Relaxed point defects in BeCu7Sc4 (P-3m1)

Each is one defect in a periodic cell, named by the atoms that it adds and removes. Nearby atoms may have rearranged, and its site needn't be the most stable one. Unless it was free, the lattice is the bulk crystal's, which may come from another functional.

One Sc vacancy (Be4Cu28Sc15), relaxed in r2SCAN:
47
Lattice="-2.5052 4.3392 -7.9836 -2.5052 4.3392 7.9836 10.0209 0 0" pbc="T T T"
Be 2.515 4.345 -7.93
Cu -1.242 4.99 -6.085
Cu 6.267 4.99 -6.079
Cu 1.249 5.067 -6.026
Cu 3.765 5.067 -6.012
Sc 0.179 2.996 -4.331
Sc 4.83 2.972 -4.32
Cu 7.526 4.226 -4.033
Cu 2.495 4.333 -3.919
Sc -0.512 6.079 -3.701
Sc 5.497 6.067 -3.73
Cu 6.263 3.614 -1.964
Cu 5.012 1.444 -1.929
Cu 0.004 1.461 -1.93
Cu -1.238 3.612 -1.93
Cu 1.252 3.616 -1.883
Cu 3.732 3.61 -1.916
Cu -2.508 5.764 -1.865
Cu 2.487 5.766 -1.916
Sc 4.924 5.735 -0.598
Sc 2.483 1.542 -0.523
Sc 7.544 1.463 -0.495
Sc 0.072 5.718 -0.523
Be -0.005 0.015 -0.03
Be -2.494 4.327 -0.03
Be 2.503 4.338 0.026
Sc 5.036 2.918 0.509
Sc -2.547 7.208 0.471
Sc 2.54 7.242 0.509
Sc -0.009 2.888 0.804
Cu 2.576 2.925 1.914
Cu 7.455 2.932 1.904
Cu -1.31 5.107 1.898
Cu 1.316 5.108 1.914
Cu 3.78 5.075 1.906
Cu 6.248 5.078 1.893
Cu 5.016 7.211 1.893
Cu 0.002 7.227 1.957
Sc 4.989 2.697 3.663
Cu 2.602 4.395 3.964
Cu 7.423 4.405 3.951
Sc -0.002 5.195 4.283
Sc 5.017 5.79 4.337
Cu 6.262 3.617 6.019
Cu -1.273 3.625 6.119
Cu 3.757 3.618 6.054
Cu 1.28 3.632 6.162

One Cu vacancy (Be4Cu27Sc16), relaxed in r2SCAN:
47
Lattice="-2.5052 4.3392 -7.9836 -2.5052 4.3392 7.9836 10.0209 0 0" pbc="T T T"
Be -2.503 4.335 -7.926
Cu 3.699 5.067 -6.075
Cu -1.248 5.08 -6.026
Cu 6.258 5.062 -6.015
Sc 5.095 2.939 -4.501
Sc -0.115 2.781 -4.318
Cu 2.484 4.335 -4.058
Cu -2.495 4.341 -3.958
Sc 0.092 5.825 -3.648
Sc 4.928 5.715 -3.511
Cu 1.243 3.618 -1.977
Cu 3.748 3.61 -1.954
Cu 2.498 5.772 -1.992
Cu -0.011 1.432 -1.902
Cu 4.99 1.436 -1.949
Cu -1.269 3.611 -1.903
Cu 6.261 3.618 -1.925
Cu -2.508 5.783 -1.909
Sc 2.415 1.436 -0.525
Sc -0.057 5.759 -0.517
Sc 7.578 1.471 -0.404
Sc 5.073 5.831 -0.41
Be 2.515 4.342 -0.049
Be 7.505 4.342 0.051
Sc 4.967 2.862 0.408
Sc 2.448 7.192 0.405
Sc 0.052 2.933 0.515
Sc -2.432 7.285 0.538
Cu 2.503 2.891 1.906
Cu 3.757 5.046 1.92
Cu 1.261 5.078 1.91
Cu -0.003 7.275 1.903
Cu 7.516 2.893 1.964
Cu -1.249 5.082 1.96
Cu 6.274 5.068 1.964
Cu 5.029 7.245 1.968
Sc 5.137 2.981 3.514
Sc -0.08 2.845 3.634
Cu -2.488 4.334 4.036
Cu 2.498 4.326 3.95
Sc 0.092 5.842 4.349
Sc 4.88 5.748 4.501
Cu 1.253 3.623 6.045
Cu 3.765 3.596 5.984
Cu -1.254 3.612 6.071
Cu 6.276 3.609 6.06
Be 2.579 4.314 7.886

One Be vacancy (Be3Cu28Sc16), relaxed in r2SCAN:
47
Lattice="-2.5052 4.3392 -7.9836 -2.5052 4.3392 7.9836 10.0209 0 0" pbc="T T T"
Cu 3.763 5.053 -6.052
Cu -1.262 5.057 -6.006
Cu 1.247 5.054 -6.047
Cu 6.277 5.056 -6.011
Sc 0.014 2.874 -4.407
Sc 4.997 2.885 -4.413
Cu -2.504 4.34 -3.965
Cu 2.505 4.339 -3.992
Sc -0.011 5.779 -3.573
Sc 5.019 5.764 -3.576
Cu -0.001 1.432 -1.973
Cu 5.01 1.442 -1.938
Cu -1.254 3.605 -1.929
Cu 1.258 3.607 -1.932
Cu 3.754 3.617 -1.938
Cu 6.261 3.615 -1.935
Cu -2.515 5.79 -1.929
Cu 2.516 5.786 -1.937
Sc 2.533 1.462 -0.471
Sc 7.489 1.463 -0.477
Sc 0.001 5.786 -0.481
Sc 5.011 5.754 -0.477
Be 5.01 0 0
Be -2.505 4.339 0
Be 2.505 4.339 0
Sc -0.001 2.924 0.477
Sc 5.009 2.892 0.481
Sc -2.479 7.215 0.477
Sc 2.478 7.216 0.471
Cu 2.495 2.892 1.937
Cu 7.526 2.889 1.929
Cu -1.251 5.063 1.935
Cu 1.256 5.061 1.938
Cu 3.752 5.071 1.932
Cu 6.265 5.073 1.929
Cu 0.001 7.236 1.938
Cu 5.012 7.247 1.973
Sc -0.009 2.915 3.576
Sc 5.021 2.899 3.573
Cu 2.505 4.339 3.992
Cu 7.514 4.338 3.965
Sc 0.014 5.793 4.413
Sc 4.996 5.804 4.407
Cu -1.266 3.622 6.011
Cu 3.764 3.625 6.047
Cu 6.272 3.621 6.006
Cu 1.248 3.625 6.052
